Relaxed structures from a DFT study of F at the coincidence interface of Mo(110) with β-Si3N4(0001)

They can include metastable forms and reference structures, such as a clean host or a free molecule. Learned potentials proposed many of the starting structures, and made any amorphous part.

A slab (FMo90N64Si48), relaxed in r2SCAN with the first 43 atoms held:
203
Lattice="0 7.7175 0 -13.6428 0 0 0 0 36.51" pbc="T T F"
N -2.222 1.028 15.489
N -11.529 1.501 15.456
N -6.637 1.457 15.515
Si -1.19 2.458 15.539
N -9.056 4.964 15.523
N -4.761 5.199 15.489
N -13.46 5.405 15.544
Si -8.401 1.648 15.637
Si -4.013 3.615 15.604
N -2.261 3.849 15.639
Si -1.586 5.47 15.646
Si -10.848 7.625 15.613
Si -7.99 6.339 15.655
N -9.079 0.025 15.752
Si -12.052 2.371 16.849
Si -2.784 0.249 16.934
Si -5.623 1.343 16.92
N -0.108 2.521 16.851
Si -5.175 6.053 16.932
N -4.514 7.683 16.855
N -8.998 2.539 17.006
N -4.45 2.666 16.996
N -11.335 4.028 17.02
Si -9.538 4.213 17.011
Si -12.49 5.491 16.966
N -6.906 6.341 17.044
N -11.491 6.929 17.059
N -2.11 6.243 17.164
Mo -10.009 7.399 18.808
Mo -0.08 2.378 18.908
Mo -10.734 2.497 18.911
Mo -8.019 2.453 18.875
Mo -2.741 2.455 18.899
Mo -0.84 5.131 18.929
Mo -3.559 5.167 18.913
Mo -12.633 7.645 18.93
Mo -7.268 7.608 18.887
Mo -5.392 2.706 18.978
Mo -6.336 5.132 18.998
Mo -1.684 7.586 19.049
Mo -4.545 7.692 19.109
Mo -11.815 4.852 19.179
Mo -9.018 5.067 19.243
F -8.822 2.47 5.604
N -2.404 3.775 6.51
N -9.09 0.077 6.739
N -1.867 0.239 6.82
N -11.614 1.411 6.909
N -6.649 1.481 6.94
Si -8.273 1.695 6.86
N -4.87 5.206 6.926
N -9.173 5.033 6.961
Si -10.758 0.074 7.132
Si -3.943 3.89 7.091
N -0.077 5.22 7.127
Si -0.97 3.717 7.236
Si -8.285 6.347 7.168
Si -1.326 6.446 7.179
N -4.584 0.017 8.247
Si -5.637 1.433 8.237
Si -12.091 2.285 8.239
Si -5.309 6.113 8.249
Si -2.844 0.129 8.272
N -8.898 2.484 8.329
N -0.218 2.639 8.324
N -4.47 2.797 8.341
N -11.398 3.902 8.27
Si -9.617 4.089 8.259
Si -12.421 5.289 8.373
N -7.074 6.378 8.39
N -11.389 6.713 8.356
N -2.218 6.226 8.604
N -2.274 1.008 9.73
Si -1.246 2.41 9.742
N -9.124 0.031 9.776
N -11.671 1.436 9.765
N -6.592 1.487 9.781
Si -8.351 1.654 9.754
Si -4.069 3.679 9.79
N -2.276 3.827 9.78
N -9.121 4.898 9.805
N -4.854 5.257 9.783
Si -8.076 6.312 9.832
Si -10.888 7.578 9.822
N -13.416 5.355 9.851
Si -1.556 5.424 9.914
N -4.565 0.005 11.209
Si -2.806 0.185 11.183
Si -5.613 1.43 11.193
Si -12.125 2.291 11.187
N -0.25 2.422 11.2
N -8.866 2.471 11.24
N -4.536 2.829 11.243
Si -9.622 4.065 11.222
Si -5.303 6.117 11.202
N -11.393 3.892 11.252
Si -12.424 5.315 11.265
N -7.07 6.312 11.27
N -2.056 6.306 11.325
N -11.373 6.73 11.274
N -2.282 1.024 12.641
N -11.609 1.45 12.64
Si -1.233 2.443 12.638
N -9.09 0.03 12.746
N -6.601 1.465 12.66
Si -8.364 1.639 12.682
Si -4.036 3.671 12.677
N -2.273 3.862 12.709
N -9.103 4.908 12.682
N -13.425 5.347 12.715
N -4.815 5.255 12.658
Si -1.556 5.469 12.744
Si -8.049 6.323 12.712
Si -10.846 7.579 12.7
Si -12.103 2.326 14.041
N -4.564 0.001 14.125
Si -2.805 0.189 14.068
Si -5.608 1.428 14.077
N -0.224 2.451 14.073
N -4.522 2.81 14.129
Si -9.602 4.082 14.116
Si -12.418 5.353 14.123
Si -5.288 6.105 14.085
N -8.861 2.479 14.152
N -11.379 3.932 14.165
N -7.045 6.316 14.163
N -2.076 6.307 14.188
N -11.358 6.76 14.172
Mo -11.742 1.155 21.085
Mo -9.006 1.199 21.112
Mo -1.759 3.774 21.105
Mo -13.569 6.317 21.148
Mo -6.296 1.239 21.183
Mo -3.563 1.244 21.163
Mo -0.848 1.192 21.211
Mo -12.669 3.709 21.195
Mo -7.189 3.768 21.234
Mo -4.475 3.811 21.184
Mo -10.843 6.344 21.193
Mo -2.662 6.337 21.178
Mo -8.094 6.411 21.231
Mo -5.404 6.359 21.187
Mo -9.902 3.723 21.251
Mo -13.574 2.462 23.394
Mo -10.84 2.466 23.405
Mo -8.108 2.477 23.422
Mo -5.373 2.49 23.408
Mo -2.657 2.496 23.403
Mo -0.837 5.049 23.395
Mo -11.759 5.052 23.409
Mo -9.03 5.061 23.431
Mo -6.3 5.056 23.419
Mo -3.566 5.065 23.401
Mo -12.656 7.616 23.408
Mo -9.944 7.634 23.399
Mo -7.206 7.64 23.4
Mo -4.473 7.637 23.413
Mo -1.748 7.63 23.392
Mo -11.755 1.193 25.629
Mo -9.025 1.197 25.643
Mo -6.295 1.202 25.641
Mo -3.563 1.2 25.63
Mo -0.837 1.198 25.625
Mo -12.663 3.766 25.632
Mo -9.936 3.767 25.634
Mo -7.203 3.771 25.644
Mo -4.474 3.774 25.641
Mo -1.746 3.769 25.627
Mo -13.575 6.341 25.63
Mo -10.845 6.343 25.644
Mo -8.117 6.347 25.646
Mo -2.655 6.343 25.633
Mo -5.384 6.351 25.639
Mo -13.573 2.482 27.871
Mo -10.846 2.485 27.88
Mo -8.118 2.484 27.88
Mo -5.383 2.483 27.879
Mo -2.655 2.482 27.873
Mo -11.756 5.054 27.874
Mo -9.025 5.059 27.883
Mo -6.295 5.056 27.881
Mo -3.566 5.055 27.875
Mo -0.838 5.055 27.875
Mo -12.665 7.629 27.876
Mo -9.939 7.628 27.878
Mo -7.206 7.631 27.882
Mo -4.477 7.627 27.878
Mo -1.75 7.628 27.875
Mo -11.759 1.198 30.004
Mo -9.028 1.199 30.006
Mo -6.296 1.195 30.004
Mo -3.564 1.198 30.006
Mo -0.84 1.198 30.004
Mo -12.663 3.77 30.005
Mo -9.939 3.768 30.005
Mo -7.204 3.771 30.005
Mo -4.472 3.77 30.003
Mo -1.744 3.771 30
Mo -13.575 6.341 30.003
Mo -10.846 6.344 30.007
Mo -8.119 6.34 30.005
Mo -5.386 6.343 30.004
Mo -2.657 6.344 30.002

A slab (FMo90N64Si48), relaxed in r2SCAN with the first 43 atoms held:
203
Lattice="0 7.7175 0 -13.6428 0 0 0 0 36.51" pbc="T T F"
N -2.222 1.028 15.489
N -11.529 1.501 15.456
N -6.637 1.457 15.515
Si -1.19 2.458 15.539
N -9.056 4.964 15.523
N -4.761 5.199 15.489
N -13.46 5.405 15.544
Si -8.401 1.648 15.637
Si -4.013 3.615 15.604
N -2.261 3.849 15.639
Si -1.586 5.47 15.646
Si -10.848 7.625 15.613
Si -7.99 6.339 15.655
N -9.079 0.025 15.752
Si -12.052 2.371 16.849
Si -2.784 0.249 16.934
Si -5.623 1.343 16.92
N -0.108 2.521 16.851
Si -5.175 6.053 16.932
N -4.514 7.683 16.855
N -8.998 2.539 17.006
N -4.45 2.666 16.996
N -11.335 4.028 17.02
Si -9.538 4.213 17.011
Si -12.49 5.491 16.966
N -6.906 6.341 17.044
N -11.491 6.929 17.059
N -2.11 6.243 17.164
Mo -10.009 7.399 18.808
Mo -0.08 2.378 18.908
Mo -10.734 2.497 18.911
Mo -8.019 2.453 18.875
Mo -2.741 2.455 18.899
Mo -0.84 5.131 18.929
Mo -3.559 5.167 18.913
Mo -12.633 7.645 18.93
Mo -7.268 7.608 18.887
Mo -5.392 2.706 18.978
Mo -6.336 5.132 18.998
Mo -1.684 7.586 19.049
Mo -4.545 7.692 19.109
Mo -11.815 4.852 19.179
Mo -9.018 5.067 19.243
N -2.412 3.797 6.496
N -9.1 0.03 6.711
N -1.875 0.23 6.807
N -11.56 1.438 6.893
N -6.642 1.446 6.902
N -9.153 4.948 6.906
N -4.889 5.224 6.891
Si -10.788 0.059 7.143
Si -8.219 1.484 7.144
Si -3.955 3.923 7.078
N -0.087 5.214 7.128
Si -8.271 6.265 7.149
Si -1.35 6.433 7.173
Si -0.994 3.718 7.251
N -4.595 0.027 8.235
Si -5.611 1.453 8.236
Si -12.101 2.284 8.238
Si -5.302 6.112 8.229
Si -2.85 0.131 8.268
N -0.219 2.625 8.311
N -4.472 2.809 8.321
N -11.402 3.899 8.255
Si -9.634 4.083 8.261
N -11.388 6.699 8.348
N -8.934 2.448 8.363
Si -12.442 5.279 8.378
N -7.089 6.367 8.371
N -2.234 6.224 8.6
N -2.278 1.005 9.721
Si -1.248 2.402 9.743
N -2.272 3.825 9.747
N -9.126 0.025 9.759
N -11.677 1.432 9.752
N -6.598 1.495 9.768
Si -8.354 1.641 9.826
Si -4.069 3.68 9.781
N -9.123 4.885 9.784
N -4.858 5.259 9.764
N -13.42 5.354 9.847
Si -8.072 6.302 9.832
Si -10.897 7.575 9.831
Si -1.566 5.427 9.913
N -4.568 0.005 11.194
Si -2.808 0.185 11.187
Si -5.608 1.43 11.198
Si -12.132 2.287 11.19
N -0.252 2.418 11.19
N -4.538 2.832 11.227
N -11.397 3.89 11.228
Si -9.634 4.072 11.231
Si -5.299 6.115 11.199
N -8.874 2.477 11.256
Si -12.432 5.312 11.272
N -7.072 6.308 11.255
N -2.06 6.305 11.317
N -11.372 6.726 11.267
N -2.284 1.023 12.634
N -11.61 1.449 12.631
Si -1.236 2.441 12.641
N -4.817 5.254 12.647
N -9.09 0.032 12.724
N -6.601 1.466 12.652
Si -8.361 1.639 12.706
Si -4.038 3.67 12.676
N -2.274 3.861 12.685
N -9.107 4.912 12.672
N -13.427 5.346 12.709
Si -1.56 5.469 12.746
Si -8.047 6.324 12.715
Si -10.847 7.579 12.706
Si -12.103 2.324 14.049
N -4.565 0 14.108
Si -2.805 0.191 14.077
Si -5.609 1.426 14.087
N -8.863 2.483 14.147
N -0.224 2.45 14.062
N -4.524 2.811 14.116
N -11.38 3.932 14.144
Si -9.604 4.089 14.126
Si -12.423 5.352 14.132
Si -5.284 6.102 14.091
N -7.045 6.315 14.15
N -2.078 6.306 14.178
N -11.358 6.758 14.162
Mo -11.742 1.157 21.086
Mo -9.007 1.201 21.11
Mo -1.758 3.775 21.104
Mo -13.568 6.316 21.147
Mo -6.295 1.241 21.182
Mo -3.562 1.245 21.161
Mo -0.847 1.193 21.209
Mo -12.669 3.709 21.194
Mo -7.191 3.77 21.232
Mo -4.474 3.813 21.183
Mo -10.841 6.346 21.192
Mo -2.661 6.337 21.179
Mo -8.095 6.414 21.231
Mo -5.405 6.36 21.186
Mo -9.905 3.726 21.253
Mo -13.573 2.464 23.394
Mo -10.842 2.468 23.408
Mo -8.108 2.479 23.421
Mo -5.375 2.492 23.404
Mo -2.655 2.498 23.401
Mo -11.762 5.055 23.412
Mo -9.033 5.062 23.433
Mo -6.299 5.059 23.416
Mo -3.564 5.066 23.397
Mo -0.834 5.05 23.395
Mo -12.655 7.617 23.409
Mo -9.945 7.636 23.399
Mo -7.207 7.64 23.4
Mo -4.473 7.639 23.412
Mo -1.747 7.63 23.392
Mo -11.756 1.195 25.628
Mo -9.029 1.198 25.643
Mo -6.294 1.203 25.636
Mo -3.565 1.203 25.622
Mo -0.836 1.202 25.625
Mo -12.663 3.769 25.639
Mo -9.937 3.77 25.637
Mo -7.204 3.771 25.641
Mo -4.474 3.776 25.638
Mo -1.746 3.771 25.622
Mo -13.571 6.341 25.64
Mo -8.117 6.349 25.643
Mo -2.652 6.343 25.63
Mo -5.385 6.351 25.634
Mo -10.846 6.345 25.651
Mo -13.572 2.478 27.863
Mo -10.848 2.481 27.884
Mo -8.118 2.481 27.873
Mo -5.384 2.482 27.872
Mo -2.652 2.488 27.87
Mo -11.753 5.055 27.901
Mo -9.021 5.057 27.881
Mo -6.293 5.056 27.876
Mo -3.566 5.059 27.861
Mo -0.831 5.058 27.892
Mo -12.663 7.623 27.893
Mo -9.929 7.624 27.879
Mo -7.204 7.631 27.874
Mo -4.475 7.629 27.872
Mo -1.757 7.635 27.858
Mo -9.019 1.175 30.011
Mo -6.296 1.185 29.998
Mo -3.563 1.197 29.998
Mo -0.829 1.192 30
Mo -11.762 1.251 29.992
Mo -9.859 3.724 29.998
Mo -7.187 3.763 30.01
Mo -4.477 3.773 30
Mo -1.769 3.772 29.986
Mo -8.139 6.336 30.008
Mo -5.38 6.332 29.997
Mo -2.648 6.343 29.999
Mo -13.637 6.4 30.024
Mo -12.645 3.741 30.051
Mo -10.79 6.315 30.052
F -12.354 5.492 31.485

A slab (FMo90N64Si48), relaxed in r2SCAN with the first 43 atoms held:
203
Lattice="0 7.7175 0 -13.6428 0 0 0 0 36.51" pbc="T T F"
N -2.222 1.028 15.489
N -11.529 1.501 15.456
N -6.637 1.457 15.515
Si -1.19 2.458 15.539
N -9.056 4.964 15.523
N -4.761 5.199 15.489
N -13.46 5.405 15.544
Si -8.401 1.648 15.637
Si -4.013 3.615 15.604
N -2.261 3.849 15.639
Si -1.586 5.47 15.646
Si -10.848 7.625 15.613
Si -7.99 6.339 15.655
N -9.079 0.025 15.752
Si -12.052 2.371 16.849
Si -2.784 0.249 16.934
Si -5.623 1.343 16.92
N -0.108 2.521 16.851
Si -5.175 6.053 16.932
N -4.514 7.683 16.855
N -8.998 2.539 17.006
N -4.45 2.666 16.996
N -11.335 4.028 17.02
Si -9.538 4.213 17.011
Si -12.49 5.491 16.966
N -6.906 6.341 17.044
N -11.491 6.929 17.059
N -2.11 6.243 17.164
Mo -10.009 7.399 18.808
Mo -0.08 2.378 18.908
Mo -10.734 2.497 18.911
Mo -8.019 2.453 18.875
Mo -2.741 2.455 18.899
Mo -0.84 5.131 18.929
Mo -3.559 5.167 18.913
Mo -12.633 7.645 18.93
Mo -7.268 7.608 18.887
Mo -5.392 2.706 18.978
Mo -6.336 5.132 18.998
Mo -1.684 7.586 19.049
Mo -4.545 7.692 19.109
Mo -11.815 4.852 19.179
Mo -9.018 5.067 19.243
N -2.411 3.808 6.499
N -9.099 0.03 6.715
N -1.879 0.227 6.807
N -11.559 1.44 6.896
N -6.641 1.447 6.904
N -9.152 4.948 6.909
N -4.891 5.225 6.893
Si -10.787 0.06 7.146
Si -8.218 1.485 7.146
Si -3.955 3.925 7.08
N -0.086 5.214 7.131
Si -8.271 6.265 7.152
Si -1.355 6.428 7.172
Si -0.992 3.719 7.254
N -4.595 0.027 8.238
Si -5.61 1.454 8.237
Si -12.101 2.284 8.241
Si -5.302 6.113 8.232
Si -2.849 0.13 8.269
N -0.219 2.625 8.313
N -4.47 2.809 8.322
N -11.401 3.9 8.258
Si -9.633 4.083 8.264
N -8.933 2.449 8.365
Si -12.442 5.28 8.38
N -7.089 6.368 8.374
N -11.387 6.7 8.351
N -2.235 6.223 8.602
N -2.278 1.005 9.723
Si -1.248 2.401 9.745
N -9.125 0.026 9.762
N -11.676 1.432 9.754
N -6.597 1.496 9.77
Si -8.354 1.642 9.828
Si -4.068 3.68 9.782
N -2.271 3.825 9.75
N -9.122 4.885 9.786
N -4.858 5.259 9.766
N -13.42 5.355 9.849
Si -8.072 6.303 9.834
Si -10.896 7.576 9.833
Si -1.566 5.427 9.914
N -4.568 0.005 11.195
Si -2.808 0.185 11.188
Si -5.608 1.43 11.199
Si -12.132 2.287 11.192
N -0.252 2.418 11.192
N -4.537 2.832 11.229
N -11.397 3.89 11.23
Si -9.634 4.072 11.232
Si -5.298 6.115 11.2
N -8.873 2.478 11.257
Si -12.432 5.312 11.273
N -7.071 6.308 11.257
N -2.06 6.305 11.319
N -11.372 6.726 11.269
N -2.284 1.024 12.635
N -11.609 1.449 12.633
Si -1.236 2.441 12.642
N -4.817 5.254 12.648
N -9.09 0.032 12.725
N -6.601 1.467 12.653
Si -8.361 1.639 12.707
Si -4.038 3.67 12.677
N -2.274 3.861 12.686
N -9.107 4.913 12.674
N -13.427 5.346 12.711
Si -1.56 5.469 12.747
Si -8.046 6.324 12.716
Si -10.847 7.579 12.707
N -4.565 0 14.109
Si -2.805 0.191 14.078
Si -5.609 1.426 14.088
Si -12.103 2.324 14.05
N -0.224 2.45 14.063
N -8.862 2.484 14.148
N -4.524 2.81 14.117
N -11.38 3.933 14.145
Si -9.604 4.089 14.127
Si -12.423 5.352 14.133
Si -5.284 6.102 14.092
N -7.044 6.315 14.151
N -2.078 6.306 14.178
N -11.358 6.758 14.162
Mo -11.743 1.157 21.085
Mo -9.004 1.202 21.108
Mo -1.759 3.775 21.106
Mo -13.569 6.317 21.149
Mo -6.293 1.24 21.183
Mo -3.562 1.245 21.163
Mo -0.847 1.193 21.208
Mo -12.67 3.71 21.193
Mo -7.19 3.77 21.231
Mo -4.474 3.813 21.183
Mo -10.842 6.347 21.191
Mo -2.661 6.339 21.179
Mo -8.094 6.413 21.231
Mo -5.404 6.359 21.187
Mo -9.904 3.725 21.252
Mo -13.575 2.465 23.395
Mo -10.839 2.468 23.401
Mo -8.107 2.479 23.419
Mo -5.374 2.491 23.405
Mo -2.655 2.497 23.403
Mo -11.762 5.054 23.412
Mo -9.03 5.064 23.429
Mo -6.298 5.059 23.418
Mo -3.564 5.066 23.403
Mo -0.838 5.052 23.395
Mo -12.657 7.618 23.408
Mo -9.945 7.634 23.398
Mo -7.206 7.641 23.398
Mo -4.471 7.639 23.416
Mo -1.746 7.63 23.392
Mo -11.756 1.195 25.625
Mo -9.023 1.198 25.638
Mo -6.293 1.205 25.639
Mo -3.563 1.2 25.626
Mo -0.837 1.2 25.626
Mo -12.662 3.77 25.629
Mo -9.937 3.767 25.632
Mo -7.204 3.774 25.64
Mo -4.473 3.774 25.638
Mo -1.746 3.77 25.63
Mo -13.577 6.343 25.639
Mo -10.843 6.346 25.64
Mo -8.117 6.349 25.642
Mo -2.652 6.343 25.643
Mo -5.385 6.35 25.636
Mo -13.566 2.478 27.863
Mo -10.844 2.484 27.873
Mo -8.118 2.485 27.875
Mo -5.384 2.488 27.875
Mo -2.66 2.488 27.869
Mo -11.756 5.058 27.87
Mo -9.025 5.061 27.881
Mo -6.296 5.057 27.873
Mo -3.575 5.064 27.881
Mo -0.841 5.065 27.894
Mo -12.653 7.624 27.876
Mo -9.937 7.631 27.871
Mo -7.205 7.632 27.88
Mo -4.477 7.627 27.872
Mo -1.744 7.62 27.893
Mo -11.745 1.187 30
Mo -9.027 1.195 30
Mo -6.301 1.195 30.001
Mo -3.575 1.188 29.995
Mo -0.83 1.247 29.968
Mo -1.75 3.721 29.966
Mo -12.641 3.773 29.993
Mo -9.932 3.77 30.003
Mo -7.207 3.778 29.999
Mo -4.49 3.781 29.997
Mo -10.864 6.344 30.011
Mo -8.118 6.34 30.002
Mo -5.37 6.344 30.008
Mo -13.546 6.283 30.077
Mo -2.685 6.41 30.073
F -1.308 6.251 31.682

A slab (FMo90N64Si48), relaxed in r2SCAN with the first 43 atoms held:
203
Lattice="0 7.7175 0 -13.6428 0 0 0 0 36.51" pbc="T T F"
N -2.222 1.028 15.489
N -11.529 1.501 15.456
N -6.637 1.457 15.515
Si -1.19 2.458 15.539
N -9.056 4.964 15.523
N -4.761 5.199 15.489
N -13.46 5.405 15.544
Si -8.401 1.648 15.637
Si -4.013 3.615 15.604
N -2.261 3.849 15.639
Si -1.586 5.47 15.646
Si -10.848 7.625 15.613
Si -7.99 6.339 15.655
N -9.079 0.025 15.752
Si -12.052 2.371 16.849
Si -2.784 0.249 16.934
Si -5.623 1.343 16.92
N -0.108 2.521 16.851
Si -5.175 6.053 16.932
N -4.514 7.683 16.855
N -8.998 2.539 17.006
N -4.45 2.666 16.996
N -11.335 4.028 17.02
Si -9.538 4.213 17.011
Si -12.49 5.491 16.966
N -6.906 6.341 17.044
N -11.491 6.929 17.059
N -2.11 6.243 17.164
Mo -10.009 7.399 18.808
Mo -0.08 2.378 18.908
Mo -10.734 2.497 18.911
Mo -8.019 2.453 18.875
Mo -2.741 2.455 18.899
Mo -0.84 5.131 18.929
Mo -3.559 5.167 18.913
Mo -12.633 7.645 18.93
Mo -7.268 7.608 18.887
Mo -5.392 2.706 18.978
Mo -6.336 5.132 18.998
Mo -1.684 7.586 19.049
Mo -4.545 7.692 19.109
Mo -11.815 4.852 19.179
Mo -9.018 5.067 19.243
N -2.411 3.796 6.497
N -9.098 0.029 6.713
N -1.874 0.229 6.808
N -11.558 1.438 6.895
N -6.641 1.446 6.903
N -9.151 4.947 6.907
N -4.888 5.223 6.893
Si -10.787 0.059 7.145
Si -8.218 1.483 7.145
Si -3.954 3.922 7.079
N -0.086 5.214 7.13
Si -8.27 6.264 7.15
Si -1.349 6.432 7.173
Si -0.993 3.718 7.252
N -4.594 0.026 8.236
Si -5.61 1.453 8.236
Si -12.1 2.283 8.239
Si -5.301 6.111 8.23
Si -2.848 0.13 8.269
N -0.218 2.625 8.312
N -4.471 2.808 8.322
N -11.401 3.899 8.256
Si -9.633 4.082 8.262
N -11.387 6.699 8.35
N -8.933 2.447 8.364
Si -12.441 5.278 8.379
N -7.088 6.367 8.372
N -2.233 6.223 8.601
N -2.277 1.004 9.722
Si -1.247 2.401 9.744
N -2.271 3.824 9.748
N -9.125 0.025 9.761
N -11.676 1.431 9.753
N -6.597 1.494 9.769
Si -8.353 1.641 9.827
Si -4.068 3.679 9.781
N -9.122 4.884 9.785
N -4.857 5.258 9.765
N -13.419 5.354 9.848
Si -8.071 6.301 9.833
Si -10.896 7.575 9.832
Si -1.565 5.426 9.913
N -4.567 0.004 11.195
Si -2.807 0.184 11.187
Si -5.607 1.429 11.199
Si -12.132 2.286 11.191
N -0.252 2.418 11.191
N -4.537 2.831 11.228
N -11.397 3.889 11.229
Si -9.633 4.071 11.231
Si -5.298 6.115 11.199
N -8.873 2.477 11.257
Si -12.432 5.311 11.273
N -7.071 6.307 11.255
N -2.06 6.304 11.318
N -11.371 6.725 11.268
N -2.283 1.023 12.634
N -11.609 1.448 12.632
Si -1.236 2.44 12.641
N -4.817 5.254 12.648
N -9.09 0.032 12.725
N -6.601 1.466 12.653
Si -8.361 1.639 12.706
Si -4.037 3.67 12.676
N -2.274 3.861 12.685
N -9.107 4.912 12.673
N -13.427 5.346 12.71
Si -1.56 5.468 12.746
Si -8.046 6.323 12.715
Si -10.847 7.578 12.707
Si -12.103 2.324 14.05
N -4.565 0 14.108
Si -2.805 0.191 14.077
Si -5.609 1.426 14.087
N -0.224 2.45 14.062
N -8.862 2.483 14.147
N -4.523 2.81 14.117
N -11.38 3.932 14.144
Si -9.604 4.088 14.126
Si -12.423 5.352 14.132
Si -5.284 6.102 14.091
N -7.044 6.314 14.15
N -2.078 6.306 14.178
N -11.358 6.758 14.162
Mo -11.74 1.158 21.086
Mo -9.004 1.203 21.11
Mo -1.757 3.777 21.106
Mo -13.567 6.319 21.149
Mo -6.295 1.242 21.183
Mo -3.561 1.246 21.161
Mo -0.846 1.194 21.207
Mo -12.668 3.71 21.193
Mo -7.19 3.771 21.232
Mo -4.475 3.814 21.183
Mo -10.84 6.348 21.191
Mo -2.66 6.339 21.177
Mo -8.095 6.414 21.232
Mo -5.403 6.362 21.185
Mo -9.902 3.726 21.254
Mo -13.57 2.466 23.395
Mo -10.841 2.471 23.407
Mo -8.108 2.48 23.425
Mo -5.371 2.495 23.405
Mo -2.654 2.5 23.399
Mo -11.757 5.055 23.412
Mo -9.029 5.065 23.432
Mo -6.299 5.059 23.42
Mo -3.563 5.069 23.4
Mo -0.832 5.051 23.394
Mo -12.653 7.62 23.407
Mo -9.944 7.638 23.403
Mo -7.204 7.645 23.399
Mo -4.473 7.642 23.41
Mo -1.745 7.634 23.391
Mo -11.753 1.2 25.637
Mo -9.022 1.204 25.645
Mo -6.293 1.205 25.639
Mo -3.56 1.206 25.626
Mo -0.835 1.204 25.619
Mo -12.655 3.77 25.642
Mo -9.934 3.773 25.643
Mo -7.199 3.778 25.641
Mo -4.472 3.779 25.637
Mo -1.74 3.773 25.624
Mo -13.57 6.349 25.63
Mo -10.842 6.349 25.642
Mo -2.654 6.349 25.626
Mo -8.118 6.351 25.646
Mo -5.38 6.355 25.635
Mo -13.563 2.489 27.889
Mo -10.839 2.49 27.907
Mo -8.11 2.486 27.879
Mo -5.376 2.487 27.874
Mo -2.651 2.49 27.86
Mo -11.749 5.053 27.891
Mo -9.012 5.059 27.882
Mo -6.29 5.061 27.874
Mo -3.56 5.062 27.87
Mo -0.842 5.068 27.859
Mo -12.661 7.63 27.867
Mo -9.937 7.629 27.882
Mo -7.203 7.632 27.875
Mo -4.474 7.631 27.872
Mo -1.743 7.638 27.872
Mo -11.734 1.172 30.049
Mo -8.941 1.161 30
Mo -6.275 1.194 30.01
Mo -3.564 1.206 30.002
Mo -0.86 1.206 29.991
Mo -12.722 3.836 30.026
Mo -7.221 3.772 30.007
Mo -4.462 3.765 29.997
Mo -1.732 3.774 29.998
Mo -13.56 6.34 29.999
Mo -8.105 6.323 30.01
Mo -5.381 6.337 29.999
Mo -2.652 6.348 29.995
Mo -10.843 6.404 29.993
Mo -9.878 3.746 30.051
F -11.437 2.925 31.485
